Relaxed surfaces of ScTiAs (I4/mmm)

Miller indices refer to the conventional cell with roughly a = 3.8 Å, c = 14.7 Å. A slab's termination, or an adsorbate's site, needn't be the most stable one. Unless it was free, the lattice is the bulk crystal's, which may come from another functional.

A (301) slab (40 As, 40 Sc and 40 Ti atoms, net moment 5.5 μB), relaxed in r2SCAN with the first 44 atoms held:
120
Lattice="7.6357 0 0 -1.9105 22.1757 0 0 0 27.3845" pbc="T T F"
Sc 1.909 2.104 11.508
Sc 5.727 2.097 11.506
As 5.728 4.87 11.747
As 1.909 4.913 11.75
Ti -0.029 6.845 11.916
Ti 3.847 6.843 11.917
As 1.908 8.774 12.083
As 5.725 8.817 12.086
Sc 1.908 11.584 12.326
Sc 5.727 11.59 12.327
Ti 3.816 14.184 12.522
Ti 0 14.177 12.58
Sc 1.908 16.778 12.775
Sc 5.726 16.771 12.774
As 5.727 19.544 13.015
As 1.908 19.587 13.018
Ti -0.03 21.519 13.184
Ti 3.846 21.517 13.185
As -0.001 1.316 13.354
As 3.818 1.273 13.351
Sc 0.001 4.089 13.595
Sc 3.818 4.082 13.594
Ti 1.91 6.676 13.848
Ti 5.726 6.683 13.789
Sc -0.001 9.27 14.042
Sc 3.818 9.276 14.043
As 0.001 12.043 14.283
As 3.818 12.086 14.286
Ti 1.879 14.017 14.452
Ti 5.755 14.015 14.453
As 3.817 15.947 14.619
As -0.002 15.99 14.622
Sc -0.001 18.763 14.863
Sc 3.817 18.756 14.862
Ti 1.909 21.35 15.115
Ti 5.725 21.357 15.057
Sc 1.909 1.768 15.31
Sc 5.728 1.775 15.311
As 1.91 4.541 15.551
As 5.727 4.584 15.554
Ti 0.029 6.514 15.721
Ti 3.789 6.516 15.72
As 5.726 8.445 15.887
As 1.908 8.488 15.89
Ti 3.818 0.012 7.497
Ti 5.724 22.116 7.511
Sc 1.858 2.466 7.789
Sc 5.772 2.459 7.791
As 1.909 5.269 7.937
As 5.727 5.258 7.95
Ti -0.035 7.189 8.115
Ti 3.853 7.17 8.117
As 1.911 9.095 8.267
As 5.724 9.106 8.281
Sc 1.903 11.872 8.578
Sc 5.733 11.88 8.58
Ti -0.001 14.502 8.706
Ti 3.82 14.515 8.692
Sc 1.897 17.081 9.013
Sc 5.738 17.094 9.018
As 1.901 19.889 9.129
As 5.724 19.929 9.165
Ti 0.052 21.818 9.372
Ti 3.76 21.818 9.372
As -0.001 1.588 9.585
As 3.815 1.668 9.553
Sc 0.005 4.415 9.774
Sc 3.813 4.438 9.79
Ti 1.908 7.016 9.965
Ti 5.728 7.013 10.01
Sc 0.007 9.598 10.237
Sc 3.811 9.589 10.235
As 0.002 12.41 10.469
As 3.817 12.365 10.46
Ti 1.961 14.342 10.618
Ti 5.673 14.341 10.621
As -0.002 16.28 10.8
As 3.817 16.331 10.794
Sc 0.001 19.104 11.052
Sc 3.814 19.115 11.054
Ti 1.905 21.672 11.236
Ti 5.726 21.661 11.316
Sc 1.897 11.276 16.183
Sc 5.74 11.27 16.177
Ti 0 13.871 16.389
Ti 3.817 13.88 16.402
Sc 1.908 16.447 16.562
Sc 5.727 16.456 16.566
As 1.911 19.217 16.838
As 5.724 19.26 16.834
Ti 0.039 21.194 17.02
Ti 3.777 21.193 17.019
As -0.002 0.95 17.169
As 3.819 0.991 17.177
Sc -0.007 3.755 17.395
Sc 3.825 3.762 17.398
Ti 1.91 6.341 17.619
Ti 5.727 6.339 17.663
Sc 3.822 8.938 17.817
Sc -0.003 8.957 17.85
As 3.821 11.799 18.084
As -0.001 11.771 18.261
Ti 1.9 13.807 18.322
Ti 5.736 13.803 18.31
As -0.002 15.658 18.427
As 3.819 15.659 18.429
Sc -0.007 18.442 18.606
Sc 3.824 18.442 18.611
Ti 1.914 21.026 18.948
Ti 5.721 21.029 18.936
Sc 1.903 1.465 19.061
Sc 5.732 1.477 19.062
As 1.912 4.234 19.349
As 5.725 4.247 19.363
Ti 0.037 6.14 19.507
Ti 3.782 6.154 19.511
As 1.906 8.061 19.675
As 5.729 8.054 19.69
Sc 2.055 10.738 19.747
Sc 5.582 10.735 19.753

A (2 1 11) slab (40 As, 40 Sc and 40 Ti atoms, net moment 2.6 μB), relaxed in r2SCAN:
120
Lattice="12.2053 0 0 3.5824 16.6935 0 0 0 25.4183" pbc="T T F"
As 3.483 4.534 7.508
As 5.269 12.911 7.51
Ti 12.083 1.672 7.716
Sc 5.051 6.713 7.703
Sc 6.757 15.139 7.668
Ti 13.044 4.265 8.003
Ti 14.813 12.437 8.065
As 10.466 3.81 8.366
As 12.134 12.364 8.412
As 5.876 9.192 8.474
Sc 10.819 10.048 8.541
Ti 3.801 14.904 8.453
As 4.105 0.825 8.623
Sc 8.972 1.562 8.578
Sc 5.66 3.094 8.615
Sc 7.448 11.502 8.565
Ti 2.258 6.615 8.694
Ti 3.234 9.095 8.981
Ti 1.506 0.312 9.217
Ti 2.566 2.863 9.43
Sc 11.305 6.278 9.477
As 12.837 8.569 9.477
Sc 13.012 14.654 9.527
As 11.025 0.176 9.603
As 6.522 5.563 9.61
Sc 8.096 7.905 9.562
Ti 4.518 11.325 9.552
As 8.305 13.947 9.56
Sc 9.913 16.243 9.636
Ti 5.63 13.751 10.116
Ti 3.895 5.134 10.16
Sc 11.819 2.651 10.536
Ti 4.942 7.639 10.528
Sc 13.572 11.072 10.454
Sc 8.782 4.226 10.579
As 1.211 4.934 10.594
As 8.92 10.328 10.606
Sc 10.525 12.602 10.595
As 2.987 13.338 10.573
As 7.18 1.963 10.657
Ti 6.965 15.98 10.76
Ti 6.247 9.956 11.087
Ti 4.494 1.75 11.165
As 9.539 6.674 11.613
Sc 2.005 7.433 11.598
Sc 11.11 8.958 11.641
As 3.572 9.733 11.576
Ti 7.407 12.384 11.611
As 1.834 1.357 11.663
As 11.318 15.031 11.722
Sc 3.812 15.747 11.68
Sc 9.344 0.605 11.754
Ti 5.782 4.007 11.758
Ti 6.863 6.481 12.145
Ti 8.678 14.658 12.22
Sc 4.4 12.158 12.647
Ti 6.228 0.399 12.723
As 10.121 3.072 12.747
Sc 2.628 3.802 12.692
Sc 11.706 5.341 12.731
As 4.209 6.074 12.674
Ti 8.107 8.745 12.702
As 11.923 11.422 12.678
As 5.986 14.421 12.736
Sc 13.511 13.683 12.767
Ti 9.234 11.182 13.192
Ti 7.471 2.667 13.278
Ti 8.552 5.141 13.665
Sc 4.987 8.543 13.662
Sc 14.099 10.096 13.733
As 6.594 10.81 13.695
Sc 3.221 0.188 13.783
Sc 12.323 1.714 13.815
As 4.795 2.472 13.808
As 12.498 7.789 13.757
Ti 10.504 13.461 13.809
As 14.336 16.108 13.836
Ti 9.839 7.396 14.256
Ti 11.67 15.89 14.331
Ti 10.943 9.863 14.656
As 0.922 4.208 14.829
Sc 5.554 4.921 14.841
As 7.152 7.185 14.766
As 2.719 12.507 14.839
Sc 7.387 13.246 14.808
As 8.99 15.505 14.812
Ti 9.387 1.507 14.889
Sc 2.512 6.496 14.883
Sc 4.337 14.769 14.958
Ti 10.442 4.008 15.264
Ti 12.28 12.092 15.301
As 7.812 3.583 15.813
As 3.304 8.971 15.81
Sc 8.001 9.597 15.787
As 1.478 0.576 15.935
Sc 6.228 1.237 15.865
Sc 4.9 11.191 15.89
As 9.606 11.898 15.858
Ti 13.387 14.521 15.862
Sc 3.038 2.847 15.962
Ti 11.768 6.278 15.99
Ti 12.825 8.836 16.197
Ti 11.084 0.051 16.429
Ti 12.075 2.539 16.727
Sc 8.675 6.052 16.807
Sc 5.355 7.587 16.841
As 10.229 8.322 16.794
Sc 10.462 14.345 16.862
Sc 7.095 15.811 16.875
Ti 14.109 10.944 16.955
As 5.783 13.485 16.991
As 12.032 16.655 16.952
As 3.867 5.337 17.053
Ti 3.098 13.419 17.349
Ti 1.289 4.875 17.416
Sc 9.282 2.434 17.721
Ti 2.248 7.47 17.696
Sc 11.157 10.702 17.748
As 10.848 4.615 17.916
As 12.646 12.933 17.906

A (215) slab (32 As, 32 Sc and 32 Ti atoms, net moment 2.3 μB), relaxed in r2SCAN:
96
Lattice="9.5225 0 0 1.87 15.2626 0 0 0 26.7622" pbc="T T F"
Ti 2.956 14.95 7.625
As 9.506 7.489 8.017
As 5.609 15.164 7.965
Sc 10.949 12.261 8.181
Sc 5.258 4.569 8.273
Ti 4.467 12.802 8.308
As 7.23 2.73 8.421
As 3.411 10.355 8.411
Ti 8.414 5.18 8.473
Sc 1.995 5.819 8.501
Sc 7.669 13.47 8.476
Ti 9.86 2.969 8.949
Ti 6.016 10.767 8.999
As 8.702 11.043 9.33
As 3.019 3.423 9.352
Sc 8.287 0.353 9.478
Sc 4.456 8.002 9.493
Ti 7.645 8.496 9.527
Ti 1.955 0.956 9.747
Sc 5.076 1.577 9.796
Sc 1.27 9.212 9.772
As 6.451 6.163 10.008
As 2.647 13.769 10.013
Ti 5.322 14.066 10.447
Ti 9.117 6.615 10.544
As 7.97 14.523 10.937
Sc 7.478 3.778 11.019
As 2.282 6.908 10.954
Sc 3.673 11.384 11.011
Ti 1.095 4.386 11.083
Ti 6.876 12.003 11.18
Sc 4.293 5.036 11.328
Sc 9.985 12.655 11.312
As 9.515 1.913 11.406
As 5.72 9.533 11.376
Ti 8.36 9.84 11.786
Ti 2.642 2.336 11.887
As 5.312 2.659 12.388
As 1.493 10.297 12.375
Sc 6.737 7.222 12.51
Sc 2.931 14.849 12.507
Ti 4.202 0.202 12.64
Ti 9.951 7.866 12.741
Sc 7.367 0.833 12.836
Sc 3.555 8.489 12.836
As 8.784 5.365 12.905
As 4.958 12.979 12.894
Ti 1.916 5.703 13.359
Ti 7.609 13.398 13.403
Sc 9.81 3.006 13.926
As 4.567 6.123 13.868
Sc 5.969 10.612 13.926
As 10.264 13.736 13.858
Ti 9.096 11.235 14.021
Ti 3.453 3.637 14.122
Sc 6.594 4.252 14.255
Sc 2.788 11.879 14.252
As 2.343 1.18 14.374
As 8.032 8.804 14.387
Ti 5.012 1.503 14.875
Ti 1.165 9.262 14.976
As 7.663 1.925 15.357
Sc 9.063 6.447 15.45
As 3.805 9.568 15.386
Sc 5.232 14.065 15.434
Ti 2.649 7.099 15.583
Sc 0.177 0.06 15.743
Ti 8.43 14.715 15.679
As 1.555 4.579 15.825
Sc 5.852 7.718 15.751
As 7.243 12.193 15.808
Ti 9.93 12.487 16.219
Ti 4.203 5.035 16.315
As 6.878 5.332 16.749
As 3.074 12.939 16.754
Sc 2.579 2.261 16.966
Ti 5.7 2.883 17.015
Sc 8.254 9.889 16.991
Ti 1.88 10.606 17.236
Sc 8.89 3.485 17.284
Sc 5.069 11.099 17.269
As 4.636 0.415 17.411
As 10.345 8.058 17.432
Ti 7.317 0.87 17.814
Ti 3.509 8.334 17.763
As 0.425 1.109 18.342
Sc 1.855 5.631 18.287
Sc 7.53 13.282 18.261
Ti 10.633 13.921 18.289
As 6.114 8.747 18.351
Ti 5.057 6.299 18.454
Sc 4.266 14.532 18.49
Sc 8.098 6.84 18.581
As 9.541 11.612 18.745
As 3.916 3.937 18.797
Ti 6.569 4.152 19.137

A (219) slab (40 As, 40 Sc and 40 Ti atoms), relaxed in r2SCAN:
120
Lattice="10.9472 0 0 3.995 16.5996 0 0 0 28.3902" pbc="T T F"
As 9.736 16.152 7.49
Ti 12.089 14.704 7.812
Sc 5.319 2.163 7.856
Ti 7.994 0.547 8.39
As 5.705 4.776 8.615
As 7.689 13.173 8.724
Sc 7.308 15.801 8.81
Ti 7.901 3.23 9.016
Sc 5.359 7.467 8.957
As 10.205 1.9 9.103
Sc 14.609 15.785 9.066
Ti 9.977 14.256 9.381
Ti 7.923 5.958 9.603
As 5.73 10.032 9.766
As 3.667 1.748 9.909
Sc 5.244 12.834 9.864
Ti 5.948 0.272 10.148
Sc 3.286 4.471 10.051
Ti 7.971 8.581 10.095
Sc 10.58 4.398 10.233
As 10.235 7.147 10.237
Sc 12.71 12.78 10.154
As 12.255 15.453 10.384
Ti 8.008 11.357 10.503
Ti 5.965 2.974 10.724
As 3.684 7.015 11.026
As 5.619 15.362 11
Sc 1.158 1.498 11.104
Sc 3.292 9.791 11.091
Ti 5.962 5.552 11.291
Sc 10.675 9.702 11.279
Ti 7.967 13.969 11.28
Sc 8.692 1.387 11.421
As 10.286 12.45 11.4
As 8.261 4.124 11.58
Ti 5.985 8.241 11.843
Ti 7.906 16.53 11.908
As 1.593 4 12.186
Sc 12.126 6.728 12.224
As 3.703 12.301 12.159
Ti 6.043 10.896 12.317
Sc 14.159 15.029 12.329
Ti 3.899 2.593 12.519
Sc 8.714 6.683 12.551
As 8.308 9.45 12.621
Sc 10.687 14.963 12.555
As 6.232 1.119 12.717
Ti 5.972 13.546 13.006
Ti 3.916 5.175 13.069
As 12.586 9.255 13.266
As 10.587 0.955 13.427
Sc 12.176 11.989 13.423
Sc 10.135 3.682 13.55
Ti 3.941 7.853 13.617
Ti 5.946 16.132 13.607
Sc 8.739 11.976 13.662
Sc 6.68 3.643 13.781
As 6.244 6.395 13.852
As 8.281 14.709 13.871
Ti 3.987 10.43 14.141
Ti 1.928 2.195 14.249
As 10.618 6.23 14.538
As 12.576 14.516 14.519
Sc 10.182 8.983 14.609
Sc 8.122 0.65 14.728
Ti 1.973 4.772 14.773
Sc 6.727 8.943 14.84
Ti 3.964 13.093 14.783
Sc 4.686 0.637 14.967
As 6.274 11.671 14.963
As 4.276 3.37 15.123
Ti 1.999 7.451 15.321
Ti 3.938 15.679 15.384
As 10.63 11.507 15.673
As 8.554 3.175 15.769
Sc 8.148 5.942 15.839
Sc 10.17 14.263 15.835
Ti 12.962 10.033 15.871
Ti 10.819 1.73 16.073
Sc 6.698 14.197 16.061
As 2.211 0.325 16.231
Sc 4.736 5.897 16.166
As 4.321 8.626 16.204
Ti 10.876 4.385 16.547
Ti 12.95 12.695 16.482
As 8.601 8.502 16.81
As 6.576 0.176 16.99
Sc 8.17 11.238 16.969
Sc 6.187 2.923 17.111
Ti 10.899 7.073 17.099
Ti 12.89 15.256 17.11
Sc 2.622 2.835 17.299
Sc 4.757 11.127 17.286
As 2.231 5.611 17.364
As 4.29 13.864 17.39
Ti 10.896 9.651 17.666
Ti 8.853 1.269 17.887
As 8.601 13.772 18.006
As 6.627 5.478 18.153
Sc 6.282 8.228 18.157
Ti 10.913 12.354 18.242
Sc 8.147 16.445 18.236
Ti 8.89 4.044 18.295
Sc 2.628 8.155 18.339
As 13.194 10.877 18.481
Sc 4.666 16.391 18.526
As 11.132 2.594 18.624
Ti 8.939 6.667 18.787
Ti 10.879 14.969 19.009
As 6.656 10.725 19.287
Sc 6.247 13.44 19.324
Sc 11.503 5.159 19.433
Ti 8.96 9.395 19.374
Sc 13.549 13.424 19.58
As 13.168 16.052 19.666
As 11.157 7.849 19.775
Ti 8.868 12.078 20
Sc 11.543 10.462 20.534
Ti 8.767 14.521 20.578
As 11.121 13.073 20.9

A (301) slab (40 As, 40 Sc and 40 Ti atoms), relaxed in r2SCAN:
120
Lattice="7.6357 0 0 -1.9105 22.1757 0 0 0 27.637" pbc="T T F"
Ti 5.671 22.161 7.614
Sc 1.749 2.504 7.857
Sc 5.876 2.524 7.861
As 1.905 5.268 7.953
As 5.73 5.263 7.965
Ti -0.029 7.201 8.104
Ti 3.844 7.171 8.149
As 1.911 9.102 8.277
As 5.722 9.108 8.291
Sc 1.904 11.874 8.581
Sc 5.731 11.88 8.584
Ti 0.004 14.497 8.711
Ti 3.815 14.509 8.686
Sc 1.899 17.089 9.017
Sc 5.733 17.075 9.015
As 5.719 19.907 9.12
As 1.901 19.866 9.189
Ti 0.071 21.811 9.314
As 3.821 1.644 9.439
Ti 3.725 21.792 9.357
As -0.009 1.622 9.643
Sc 0.004 4.428 9.816
Sc 3.811 4.418 9.799
Ti 1.881 7.012 9.972
Ti 5.754 7.01 10.013
Sc 0.006 9.598 10.246
Sc 3.811 9.585 10.248
As 0.002 12.407 10.475
As 3.816 12.362 10.472
Ti 1.963 14.335 10.625
Ti 5.671 14.332 10.623
As -0.001 16.27 10.799
As 3.816 16.319 10.796
Sc -0.003 19.09 11.043
Sc 3.816 19.103 11.051
Ti 1.894 21.659 11.216
Ti 5.741 21.65 11.212
Sc 1.934 2.106 11.503
Sc 5.699 2.103 11.51
As 1.911 4.918 11.764
As 5.722 4.888 11.762
Ti -0.021 6.845 11.949
Ti 3.84 6.847 11.904
As 1.907 8.77 12.093
As 5.73 8.802 12.094
Sc 1.907 11.59 12.347
Sc 5.728 11.597 12.346
Ti 3.817 14.187 12.535
Ti 0.001 14.18 12.567
Sc 1.905 16.772 12.773
Sc 5.729 16.772 12.764
As 1.904 19.573 13.022
As 5.73 19.564 13.004
Ti -0.004 21.515 13.183
Ti 3.821 21.515 13.175
As 0.002 1.28 13.33
As 3.816 1.265 13.341
Sc -0.002 4.075 13.593
Sc 3.818 4.075 13.598
Ti 1.929 6.676 13.832
Ti 5.706 6.682 13.805
Sc 0.002 9.284 14.044
Sc 3.817 9.284 14.039
As -0.002 12.079 14.307
As 3.819 12.094 14.296
Ti 1.905 14.019 14.461
Ti 5.729 14.019 14.454
As -0.005 15.971 14.633
As 3.821 15.961 14.615
Sc -0.004 18.762 14.872
Sc 3.82 18.763 14.863
Ti 1.908 21.347 15.102
Ti 5.724 21.354 15.07
Sc 1.908 1.761 15.291
Sc 5.728 1.769 15.29
As 1.906 4.556 15.543
As 5.729 4.588 15.544
Ti 0.021 6.513 15.687
Ti 3.795 6.511 15.734
As 5.724 8.44 15.873
As 1.913 8.471 15.875
Sc 1.937 11.256 16.127
Sc 5.701 11.252 16.134
Ti -0.016 13.885 16.424
Ti 3.83 13.876 16.421
Sc 1.909 16.432 16.586
Sc 5.728 16.444 16.593
As 1.909 19.215 16.84
As 5.726 19.265 16.838
Ti 0.054 21.202 17.014
Ti 3.762 21.199 17.012
As -0.002 0.951 17.162
As 3.82 0.997 17.165
Sc -0.006 3.76 17.391
Sc 3.824 3.773 17.389
Ti 1.881 6.349 17.623
Ti 5.755 6.346 17.665
Sc -0.004 8.931 17.821
Sc 3.824 8.941 17.838
As 0.008 11.738 17.994
As 3.814 11.716 18.199
Ti 2 13.743 18.281
Ti 5.654 13.724 18.322
As 3.824 15.669 18.448
As 0.006 15.628 18.516
Sc 3.826 18.446 18.619
Sc -0.008 18.459 18.622
Ti 5.721 21.037 18.927
Ti 1.911 21.025 18.951
Sc 1.905 1.478 19.053
Sc 5.732 1.485 19.056
As 1.913 4.25 19.346
As 5.724 4.257 19.36
Ti 0.029 6.157 19.534
Ti 3.791 6.187 19.487
As 1.906 8.095 19.672
As 5.73 8.091 19.684
Sc 1.758 10.835 19.775
Sc 5.886 10.854 19.78
Ti 0.052 13.374 20.022
